Relaxed structures: I4/mmm RbAgO(101) on P63/mmc MoSe2(0001)

2 cells of RbAgO(101) on 12 of MoSe2(0001), with [010] along [1-210]; the film is strained by −0.3% and −0.4% in the plane and +0.4% along its normal. The learned potential PET-MAD placed the film on the substrate, for up to three pairs of terminations. DFT then relaxed up to 6 Å on each side of the interface, with the rest of the substrate held and the rest of the film rigid, and the same atoms of each slab alone.

The interface (32 Ag, 48 Mo, 32 O, 32 Rb and 96 Se atoms), relaxed in r2SCAN+rVV10:
240
Lattice="-4.9649 -8.5995 0 9.9299 -5.733 0 0 0 60.48" pbc="T T F"
Se 3.315 -13.377 7.493
Se -1.65 -10.511 7.493
Se 1.66 -10.511 7.493
Se 4.97 -10.511 7.493
Se -3.305 -7.644 7.493
Se 0.005 -7.644 7.493
Se 3.315 -7.644 7.493
Se 6.625 -7.644 7.493
Se -1.65 -4.778 7.493
Se 1.66 -4.778 7.493
Se 4.97 -4.778 7.493
Se 0.005 -1.911 7.493
Mo 4.968 -12.422 9.147
Mo 0.003 -9.556 9.147
Mo 3.313 -9.556 9.147
Mo 6.623 -9.556 9.147
Mo -1.652 -6.689 9.147
Mo 1.658 -6.689 9.147
Mo 4.968 -6.69 9.147
Mo 8.278 -6.689 9.147
Mo 0.003 -3.823 9.147
Mo 3.313 -3.823 9.147
Mo 6.623 -3.823 9.147
Mo 1.658 -0.956 9.147
Se 1.657 -10.512 10.796
Se 4.967 -10.512 10.796
Se -3.308 -7.646 10.796
Se 0.002 -7.646 10.796
Se 3.312 -7.646 10.796
Se 6.622 -7.646 10.796
Se -1.653 -4.779 10.796
Se 1.657 -4.779 10.796
Se 4.967 -4.779 10.796
Se 8.277 -4.779 10.796
Se 0.002 -1.912 10.796
Se 3.312 -1.913 10.796
Se 4.965 -12.422 14.081
Se 0 -9.555 14.081
Se 3.31 -9.555 14.081
Se 6.62 -9.555 14.081
Se -1.655 -6.688 14.081
Se 1.655 -6.689 14.081
Se 4.965 -6.689 14.081
Se 8.275 -6.688 14.081
Se 0 -3.822 14.081
Se 3.31 -3.822 14.081
Se 6.62 -3.822 14.081
Se 1.655 -0.955 14.081
Mo 1.655 -10.511 15.74
Mo 4.965 -10.511 15.74
Mo -3.31 -7.644 15.74
Mo 0 -7.644 15.74
Mo 3.31 -7.644 15.74
Mo 6.62 -7.644 15.74
Mo -1.655 -4.777 15.74
Mo 1.655 -4.777 15.74
Mo 4.965 -4.777 15.74
Mo 8.275 -4.778 15.74
Mo 0 -1.911 15.74
Mo 3.31 -1.911 15.74
Se 4.965 -12.422 17.4
Se 0 -9.555 17.4
Se 3.31 -9.555 17.4
Se 6.62 -9.555 17.4
Se -1.655 -6.688 17.4
Se 1.655 -6.689 17.4
Se 4.965 -6.689 17.4
Se 8.275 -6.688 17.4
Se 0 -3.822 17.4
Se 3.31 -3.822 17.4
Se 6.62 -3.822 17.4
Se 1.655 -0.955 17.4
Se 1.655 -10.511 20.644
Se 4.965 -10.511 20.644
Se -3.31 -7.644 20.644
Se 0 -7.644 20.644
Se 3.31 -7.644 20.644
Se 6.62 -7.644 20.644
Se -1.655 -4.777 20.644
Se 1.655 -4.777 20.644
Se 4.965 -4.777 20.644
Se 8.275 -4.778 20.644
Se 0 -1.911 20.644
Se 3.31 -1.911 20.644
Mo 4.965 -12.422 22.303
Mo 0 -9.555 22.303
Mo 3.31 -9.555 22.303
Mo 6.62 -9.555 22.303
Mo -1.655 -6.688 22.303
Mo 1.655 -6.689 22.303
Mo 4.965 -6.689 22.303
Mo 8.275 -6.688 22.303
Mo 0 -3.822 22.303
Mo 3.31 -3.822 22.303
Mo 6.62 -3.822 22.303
Mo 1.655 -0.955 22.303
Se 1.655 -10.511 23.963
Se 4.965 -10.511 23.963
Se -3.31 -7.644 23.963
Se 0 -7.644 23.963
Se 3.31 -7.644 23.963
Se 6.62 -7.644 23.963
Se -1.655 -4.777 23.963
Se 1.655 -4.777 23.963
Se 4.965 -4.777 23.963
Se 8.275 -4.778 23.963
Se 0 -1.911 23.963
Se 3.31 -1.911 23.963
Se 4.962 -12.423 27.219
Se -0.012 -9.551 27.211
Se 3.316 -9.56 27.206
Se 6.616 -9.556 27.22
Se -1.666 -6.685 27.219
Se 1.658 -6.688 27.212
Se 4.967 -6.688 27.205
Se 8.274 -6.686 27.222
Se -0.004 -3.82 27.222
Se 3.299 -3.818 27.211
Se 6.614 -3.82 27.216
Se 1.652 -0.953 27.221
Mo 3.31 -13.372 28.877
Mo 1.651 -10.493 28.861
Mo 4.96 -10.514 28.879
Mo 3.325 -7.653 28.863
Mo -3.319 -7.646 28.883
Mo -0.006 -7.644 28.865
Mo 6.61 -7.642 28.873
Mo -1.662 -4.776 28.879
Mo 1.659 -4.774 28.875
Mo 4.943 -4.781 28.867
Mo 0.003 -1.905 28.879
Mo 3.304 -1.914 28.879
Se 1.624 -12.4 30.493
Se 4.966 -12.418 30.543
Se 3.307 -9.556 30.533
Se 6.612 -9.552 30.538
Se -0.003 -9.549 30.53
Se -1.663 -6.691 30.53
Se 1.68 -6.707 30.497
Se 4.959 -6.686 30.538
Se 8.269 -6.695 30.526
Se -0.002 -3.813 30.526
Se 3.304 -3.826 30.545
Se 1.653 -0.955 30.545
Rb 0.348 -5.837 33.346
Rb 7.915 -4.681 33.355
O 2.792 -5.471 34.065
O 5.304 -12.66 34.164
Rb 1.008 -10.106 34.586
Ag 4.561 -4.771 34.728
Rb -1.487 -2.931 34.658
Ag -4.263 -8.799 34.843
Ag 3.134 -7.335 34.773
Ag -2.872 -6.203 34.822
O 6.354 -4.108 35.501
O 3.412 -9.173 35.6
O -1.083 -5.527 35.586
O 0.961 -2.058 35.629
Ag -2.162 -10.023 36.266
Ag 5.246 -8.549 36.253
Ag -0.719 -7.435 36.274
Ag 6.693 -5.992 36.258
Rb 3.891 -11.714 36.466
Rb 1.456 -4.587 36.499
O -0.343 -9.336 36.928
O 7.067 -7.882 36.943
Rb 2.122 -8.615 38.038
Rb -2.217 -4.66 38.027
Rb 5.245 -3.241 38.004
Rb -0.365 -1.452 38.044
O 2.752 -11.139 39.076
O 0.269 -3.973 39.076
Rb -1.436 -8.716 39.579
Rb 6.012 -7.283 39.579
Ag 3.091 -13.021 39.797
Ag 4.566 -10.508 39.79
Ag 0.609 -5.855 39.797
Ag 2.083 -3.342 39.79
O 6.383 -9.884 40.505
O 0.979 -7.727 40.529
O 8.427 -6.294 40.529
O 3.9 -2.718 40.505
Ag -4.652 -8.538 41.247
Ag 2.796 -7.105 41.247
Ag -3.184 -6.023 41.242
Ag 4.264 -4.59 41.242
Rb 1.347 -10.326 41.459
Rb -1.135 -3.16 41.459
O -2.841 -7.903 41.963
O 4.606 -6.47 41.963
Rb 5.247 -8.977 43.01
Rb -0.36 -7.203 43.027
Rb 7.087 -5.77 43.027
Rb 2.764 -1.81 43.01
O 0.275 -9.709 44.076
O 7.723 -8.276 44.076
Rb -3.912 -7.286 44.578
Rb 3.535 -5.853 44.578
Ag 0.614 -11.591 44.796
Ag 2.089 -9.079 44.789
Ag -1.868 -4.425 44.796
Ag -0.393 -1.912 44.789
O 3.906 -8.455 45.504
O -1.497 -6.297 45.528
O 5.95 -4.864 45.528
O 1.423 -1.288 45.504
Ag 2.801 -12.842 46.246
Ag 4.27 -10.326 46.241
Ag 0.319 -5.675 46.246
Ag 1.787 -3.16 46.241
Rb -1.129 -8.897 46.458
Rb 6.318 -7.463 46.458
O 4.612 -12.206 46.962
O 2.129 -5.04 46.962
Rb 2.755 -7.565 47.957
Rb 0.272 -0.399 47.957
Rb -2.857 -5.762 48.051
Rb 4.59 -4.329 48.051
O -2.223 -8.294 49.085
O 5.224 -6.861 49.085
Rb 3.416 -11.613 49.554
Rb 0.933 -4.446 49.554
Ag -0.39 -7.634 49.758
Ag 7.057 -6.201 49.758
Ag -1.916 -10.178 49.856
Ag 5.531 -8.744 49.856
O 1.45 -6.991 50.388
O 8.897 -5.557 50.388
O 5.844 -10.619 50.667
O 3.361 -3.452 50.667
Ag 1.763 -8.852 51.162
Ag -0.72 -1.685 51.162
Ag 0.256 -11.402 51.311
Rb -3.61 -7.516 51.315
Rb 3.837 -6.082 51.315
Ag -2.226 -4.235 51.311
O 2.078 -10.725 51.876
O -0.405 -3.559 51.876
Rb 4.346 -10.385 52.965
Rb 1.863 -3.218 52.965

The strained slab of I4/mmm RbAgO(101) alone (32 Ag, 32 O and 32 Rb atoms), relaxed in r2SCAN+rVV10:
96
Lattice="-4.9649 -8.5995 0 9.9299 -5.733 0 0 0 33.6" pbc="T T F"
Rb 2.991 -12.985 6.913
Rb 0.511 -5.799 6.913
O 5.293 -12.632 7.904
O 2.814 -5.46 7.903
Rb 1.013 -10.095 8.514
Ag -2.828 -6.226 8.5
Ag 4.623 -4.788 8.501
Rb -1.474 -2.932 8.517
Ag -4.308 -8.768 8.623
Ag 3.139 -7.327 8.626
O -0.991 -5.557 9.17
O 6.46 -4.121 9.17
O 3.429 -9.185 9.415
O 0.945 -2.027 9.41
Ag -0.678 -7.431 9.973
Ag 6.773 -5.994 9.976
Ag -2.188 -9.981 10.061
Ag 5.261 -8.541 10.066
Rb 3.946 -11.733 10.256
Rb 1.464 -4.572 10.259
O -0.364 -9.309 10.74
O 7.086 -7.872 10.744
Rb 2.125 -8.608 11.847
Rb -2.198 -4.691 11.772
Rb 5.25 -3.257 11.772
Rb -0.354 -1.44 11.846
O 2.746 -11.142 12.853
O 0.263 -3.976 12.853
Rb -1.442 -8.72 13.355
Rb 6.006 -7.287 13.355
Ag 3.085 -13.024 13.574
Ag 4.56 -10.512 13.567
Ag 0.603 -5.858 13.574
Ag 2.077 -3.346 13.567
O 6.377 -9.888 14.281
O 0.974 -7.731 14.306
O 8.421 -6.297 14.306
O 3.894 -2.722 14.281
Ag -4.658 -8.542 15.023
Ag 2.79 -7.109 15.023
Ag -3.189 -6.026 15.019
Ag 4.258 -4.593 15.019
Rb 1.342 -10.33 15.236
Rb -1.141 -3.164 15.236
O -2.847 -7.906 15.739
O 4.6 -6.473 15.739
Rb 5.241 -8.98 16.787
Rb -0.366 -7.206 16.803
Rb 7.081 -5.773 16.803
Rb 2.759 -1.814 16.787
O 0.269 -9.712 17.852
O 7.717 -8.279 17.852
Rb -3.918 -7.29 18.355
Rb 3.529 -5.857 18.355
Ag 0.609 -11.595 18.573
Ag 2.083 -9.082 18.566
Ag -1.874 -4.428 18.573
Ag -0.399 -1.916 18.566
O 3.9 -8.458 19.281
O -1.503 -6.301 19.305
O 5.944 -4.868 19.305
O 1.418 -1.292 19.281
Ag 2.796 -12.845 20.023
Ag 4.264 -10.329 20.018
Ag 0.313 -5.679 20.023
Ag 1.782 -3.163 20.018
Rb -1.135 -8.9 20.235
Rb 6.312 -7.467 20.235
O 4.606 -12.209 20.739
O 2.124 -5.043 20.739
Rb 2.749 -7.568 21.733
Rb 0.266 -0.402 21.733
Rb -2.863 -5.766 21.828
Rb 4.585 -4.333 21.828
O -2.229 -8.297 22.862
O 5.218 -6.864 22.862
Rb 3.41 -11.616 23.331
Rb 0.927 -4.45 23.331
Ag -0.396 -7.638 23.535
Ag 7.051 -6.205 23.535
Ag -1.922 -10.181 23.632
Ag 5.525 -8.748 23.632
O 1.444 -6.994 24.165
O 8.891 -5.561 24.165
O 5.838 -10.622 24.444
O 3.356 -3.456 24.444
Ag 1.757 -8.855 24.939
Ag -0.726 -1.689 24.939
Ag 0.251 -11.405 25.087
Rb -3.616 -7.519 25.092
Rb 3.831 -6.086 25.092
Ag -2.232 -4.239 25.087
O 2.072 -10.729 25.652
O -0.411 -3.562 25.652
Rb 4.34 -10.388 26.742
Rb 1.857 -3.222 26.742
